Relaxed structures from a DFT study of Mo(OH) adsorbed on Mo/Si-terminated tetragonal MoSi2(110)

They can include metastable forms and reference structures, such as a clean host or a free molecule. Learned potentials proposed many of the starting structures, and made any amorphous part.

A slab (HMo29OSi56), relaxed in rev-vdW-DF2 with the first 42 atoms held:
87
Lattice="12.0174 0 0 -6.0044 10.4182 0 0 0 25" pbc="T T F"
Si 10.746 0.245 6
Mo 8.155 0.744 6
Si 5.564 1.243 6
Si 3.021 1.733 6
Mo 0.43 2.232 6
Si 9.857 2.732 6
Si 7.314 3.222 6
Mo 4.723 3.721 6
Si 2.132 4.22 6
Si -0.411 4.71 6
Mo -3.002 5.209 6
Si 6.424 5.708 6
Si 3.881 6.198 6
Mo 1.29 6.697 6
Si -1.301 7.197 6
Si -3.844 7.686 6
Mo 5.583 8.186 6
Si 2.992 8.685 6
Si 0.449 9.175 6
Mo -2.142 9.674 6
Si -4.733 10.173 6
Mo 0 0 8.274
Si 9.426 0.499 8.274
Si 6.884 0.989 8.274
Mo 4.293 1.488 8.274
Si 1.702 1.988 8.274
Si -0.841 2.477 8.274
Mo 8.585 2.977 8.274
Si 5.994 3.476 8.274
Si 3.451 3.966 8.274
Mo 0.86 4.465 8.274
Si -1.731 4.964 8.274
Si 7.744 5.454 8.274
Mo 5.153 5.953 8.274
Si 2.562 6.452 8.274
Si 0.019 6.942 8.274
Mo -2.572 7.441 8.274
Si 6.854 7.941 8.274
Si 4.312 8.431 8.274
Mo 1.721 8.93 8.274
Si -0.871 9.429 8.274
Si -3.413 9.919 8.274
Mo 8.156 0.742 10.545
Si 3.012 1.723 10.523
Mo 0.432 2.23 10.518
Mo 4.716 3.72 10.538
Mo -2.998 5.206 10.515
Mo 1.293 6.684 10.501
Mo 5.584 8.199 10.507
Mo -2.148 9.657 10.51
Si 10.743 0.249 10.568
Si 5.582 1.235 10.609
Si 9.853 2.731 10.58
Si 7.317 3.209 10.579
Si 2.141 4.213 10.574
Si -0.407 4.705 10.562
Si 6.428 5.731 10.567
Si 3.878 6.202 10.564
Si -1.294 7.183 10.555
Si -3.844 7.689 10.562
Si 2.991 8.679 10.558
Si 0.446 9.17 10.567
Si -4.723 10.171 10.581
Mo 0.007 0.016 12.717
Mo 0.866 4.444 12.717
Mo 5.136 6.024 12.718
Mo -2.553 7.432 12.702
Mo 1.724 8.879 12.712
Si 9.427 0.495 12.849
Mo 4.324 1.474 12.764
Si 1.709 1.973 12.826
Si -0.825 2.48 12.811
Mo 8.565 2.999 12.754
Si 6.093 3.732 12.772
Si -1.735 4.936 12.81
Si 7.817 5.509 12.843
Si 2.543 6.416 12.81
Si 0.051 6.918 12.796
Si 6.834 7.967 12.812
Si 4.326 8.473 12.798
Si -0.886 9.389 12.826
Si 3.485 3.932 12.896
Si -3.358 9.903 12.872
Si 6.981 0.834 13.078
Mo 5.677 2.265 14.595
O 5.015 2.327 16.392
H 4.096 2.201 16.678

A slab (HMo29OSi56), relaxed in rev-vdW-DF2 with the first 42 atoms held:
87
Lattice="12.0174 0 0 -6.0044 10.4182 0 0 0 25" pbc="T T F"
Si 10.746 0.245 6
Mo 8.155 0.744 6
Si 5.564 1.243 6
Si 3.021 1.733 6
Mo 0.43 2.232 6
Si 9.857 2.732 6
Si 7.314 3.222 6
Mo 4.723 3.721 6
Si 2.132 4.22 6
Si -0.411 4.71 6
Mo -3.002 5.209 6
Si 6.424 5.708 6
Si 3.881 6.198 6
Mo 1.29 6.697 6
Si -1.301 7.197 6
Si -3.844 7.686 6
Mo 5.583 8.186 6
Si 2.992 8.685 6
Si 0.449 9.175 6
Mo -2.142 9.674 6
Si -4.733 10.173 6
Mo 0 0 8.274
Si 9.426 0.499 8.274
Si 6.884 0.989 8.274
Mo 4.293 1.488 8.274
Si 1.702 1.988 8.274
Si -0.841 2.477 8.274
Mo 8.585 2.977 8.274
Si 5.994 3.476 8.274
Si 3.451 3.966 8.274
Mo 0.86 4.465 8.274
Si -1.731 4.964 8.274
Si 7.744 5.454 8.274
Mo 5.153 5.953 8.274
Si 2.562 6.452 8.274
Si 0.019 6.942 8.274
Mo -2.572 7.441 8.274
Si 6.854 7.941 8.274
Si 4.312 8.431 8.274
Mo 1.721 8.93 8.274
Si -0.871 9.429 8.274
Si -3.413 9.919 8.274
Si 10.737 0.235 10.523
Mo 8.157 0.742 10.518
Mo 0.424 2.232 10.538
Mo 4.726 3.718 10.515
Mo 9.018 5.195 10.5
Mo 1.291 6.711 10.507
Mo 5.577 8.168 10.51
Mo -2.141 9.671 10.545
Si 5.561 1.243 10.58
Si 3.023 1.721 10.58
Si 9.866 2.725 10.574
Si 7.318 3.217 10.562
Si 2.135 4.242 10.567
Si -0.415 4.714 10.563
Si 6.431 5.694 10.555
Si 3.881 6.201 10.562
Si -1.302 7.19 10.558
Si -3.847 7.682 10.567
Si 3.002 8.683 10.581
Si 0.446 9.178 10.568
Si -4.715 10.165 10.609
Mo 8.59 2.956 12.717
Mo 0.843 4.536 12.718
Mo 5.172 5.943 12.702
Mo -2.569 7.39 12.711
Mo 1.727 8.946 12.717
Si 9.434 0.484 12.827
Si 6.9 0.992 12.811
Mo 4.272 1.511 12.754
Si 1.799 2.244 12.777
Si 5.99 3.447 12.81
Si 3.523 4.02 12.842
Si -1.75 4.928 12.81
Si 7.776 5.43 12.796
Si 2.541 6.479 12.811
Si 0.034 6.985 12.798
Si 6.838 7.9 12.826
Si -0.869 9.424 12.849
Mo -5.973 10.404 12.764
Si -0.808 2.443 12.895
Si 4.366 8.415 12.872
Si -3.315 9.764 13.075
Mo 1.386 0.771 14.597
O 0.724 0.82 16.394
H -0.195 0.684 16.678

A slab (HMo29OSi56), relaxed in rev-vdW-DF2 with the first 42 atoms held:
87
Lattice="12.0174 0 0 -6.0044 10.4182 0 0 0 25" pbc="T T F"
Si 10.746 0.245 6
Mo 8.155 0.744 6
Si 5.564 1.243 6
Si 3.021 1.733 6
Mo 0.43 2.232 6
Si 9.857 2.732 6
Si 7.314 3.222 6
Mo 4.723 3.721 6
Si 2.132 4.22 6
Si -0.411 4.71 6
Mo -3.002 5.209 6
Si 6.424 5.708 6
Si 3.881 6.198 6
Mo 1.29 6.697 6
Si -1.301 7.197 6
Si -3.844 7.686 6
Mo 5.583 8.186 6
Si 2.992 8.685 6
Si 0.449 9.175 6
Mo -2.142 9.674 6
Si -4.733 10.173 6
Mo 0 0 8.274
Si 9.426 0.499 8.274
Si 6.884 0.989 8.274
Mo 4.293 1.488 8.274
Si 1.702 1.988 8.274
Si -0.841 2.477 8.274
Mo 8.585 2.977 8.274
Si 5.994 3.476 8.274
Si 3.451 3.966 8.274
Mo 0.86 4.465 8.274
Si -1.731 4.964 8.274
Si 7.744 5.454 8.274
Mo 5.153 5.953 8.274
Si 2.562 6.452 8.274
Si 0.019 6.942 8.274
Mo -2.572 7.441 8.274
Si 6.854 7.941 8.274
Si 4.312 8.431 8.274
Mo 1.721 8.93 8.274
Si -0.871 9.429 8.274
Si -3.413 9.919 8.274
Mo 8.154 0.752 10.521
Si 3.014 1.744 10.549
Mo 0.43 2.219 10.499
Mo 4.727 3.738 10.501
Mo -2.999 5.223 10.534
Mo 1.291 6.69 10.534
Mo 5.579 8.187 10.521
Mo -2.152 9.665 10.537
Si 10.737 0.241 10.568
Si 5.572 1.267 10.566
Si 9.858 2.721 10.557
Si 7.316 3.233 10.563
Si 2.142 4.212 10.556
Si -0.408 4.691 10.558
Si 6.43 5.71 10.566
Si 3.88 6.203 10.569
Si -1.296 7.197 10.608
Si -3.839 7.688 10.585
Si 2.988 8.688 10.574
Si 0.451 9.174 10.578
Si -4.734 10.168 10.566
Mo 4.271 1.564 12.698
Mo 8.594 2.976 12.707
Mo 0.881 4.397 12.706
Mo 5.166 5.968 12.713
Mo 6.006 10.396 12.713
Si 9.386 0.471 12.847
Si 1.674 1.946 12.815
Si -0.814 2.444 12.808
Si 5.98 3.494 12.812
Si 3.486 4.013 12.81
Si -1.748 4.885 12.809
Si 7.785 5.466 12.844
Si 0.079 6.726 12.839
Mo -2.514 7.428 12.839
Si 6.855 7.916 12.813
Si 4.311 8.436 12.842
Mo 1.659 8.902 12.772
Si -0.924 9.673 12.759
Si 6.936 1.03 12.899
Si 2.583 6.44 12.863
Si -3.443 9.97 12.85
Mo -0.267 8.328 14.495
O -2.04 7.379 15.021
H -2.086 6.46 15.341

A slab (HMo29OSi56), relaxed in rev-vdW-DF2 with the first 42 atoms held:
87
Lattice="12.0174 0 0 -6.0044 10.4182 0 0 0 25" pbc="T T F"
Si 10.746 0.245 6
Mo 8.155 0.744 6
Si 5.564 1.243 6
Si 3.021 1.733 6
Mo 0.43 2.232 6
Si 9.857 2.732 6
Si 7.314 3.222 6
Mo 4.723 3.721 6
Si 2.132 4.22 6
Si -0.411 4.71 6
Mo -3.002 5.209 6
Si 6.424 5.708 6
Si 3.881 6.198 6
Mo 1.29 6.697 6
Si -1.301 7.197 6
Si -3.844 7.686 6
Mo 5.583 8.186 6
Si 2.992 8.685 6
Si 0.449 9.175 6
Mo -2.142 9.674 6
Si -4.733 10.173 6
Mo 0 0 8.274
Si 9.426 0.499 8.274
Si 6.884 0.989 8.274
Mo 4.293 1.488 8.274
Si 1.702 1.988 8.274
Si -0.841 2.477 8.274
Mo 8.585 2.977 8.274
Si 5.994 3.476 8.274
Si 3.451 3.966 8.274
Mo 0.86 4.465 8.274
Si -1.731 4.964 8.274
Si 7.744 5.454 8.274
Mo 5.153 5.953 8.274
Si 2.562 6.452 8.274
Si 0.019 6.942 8.274
Mo -2.572 7.441 8.274
Si 6.854 7.941 8.274
Si 4.312 8.431 8.274
Mo 1.721 8.93 8.274
Si -0.871 9.429 8.274
Si -3.413 9.919 8.274
Mo 8.144 0.752 10.503
Mo 0.429 2.232 10.525
Mo 4.722 3.718 10.501
Mo -2.997 5.21 10.514
Mo 1.291 6.698 10.513
Si -1.285 7.196 10.547
Si 0.438 9.183 10.544
Mo -2.134 9.677 10.502
Si 10.733 0.236 10.57
Si 5.56 1.25 10.561
Si 3.01 1.733 10.578
Si 9.863 2.727 10.581
Si 7.309 3.229 10.56
Si 2.14 4.22 10.561
Si -0.411 4.709 10.567
Si 6.421 5.715 10.587
Si 3.888 6.206 10.588
Si -3.841 7.69 10.576
Mo 5.586 8.194 10.554
Si 2.994 8.692 10.577
Si -4.726 10.159 10.572
Mo 4.293 1.506 12.717
Mo 8.573 2.975 12.718
Mo 0.868 4.461 12.711
Mo -2.524 7.446 12.696
Mo 1.682 8.963 12.692
Mo -0.003 0.008 12.803
Si 9.388 0.51 12.82
Si 6.895 1.002 12.805
Si 5.954 3.494 12.801
Si 3.489 3.972 12.793
Si -1.742 4.966 12.814
Si 7.798 5.421 12.826
Mo 5.155 5.959 12.757
Si 2.502 6.439 12.832
Si 0.056 6.946 12.829
Si -0.898 9.456 12.814
Si -3.37 9.919 12.83
Si 1.658 1.991 12.867
Si -0.808 2.476 12.868
Si 7.027 7.792 12.968
Si 4.091 8.351 12.981
Mo 5.723 8.903 14.653
O 5.858 9.569 16.443
H 0.014 0.08 16.672
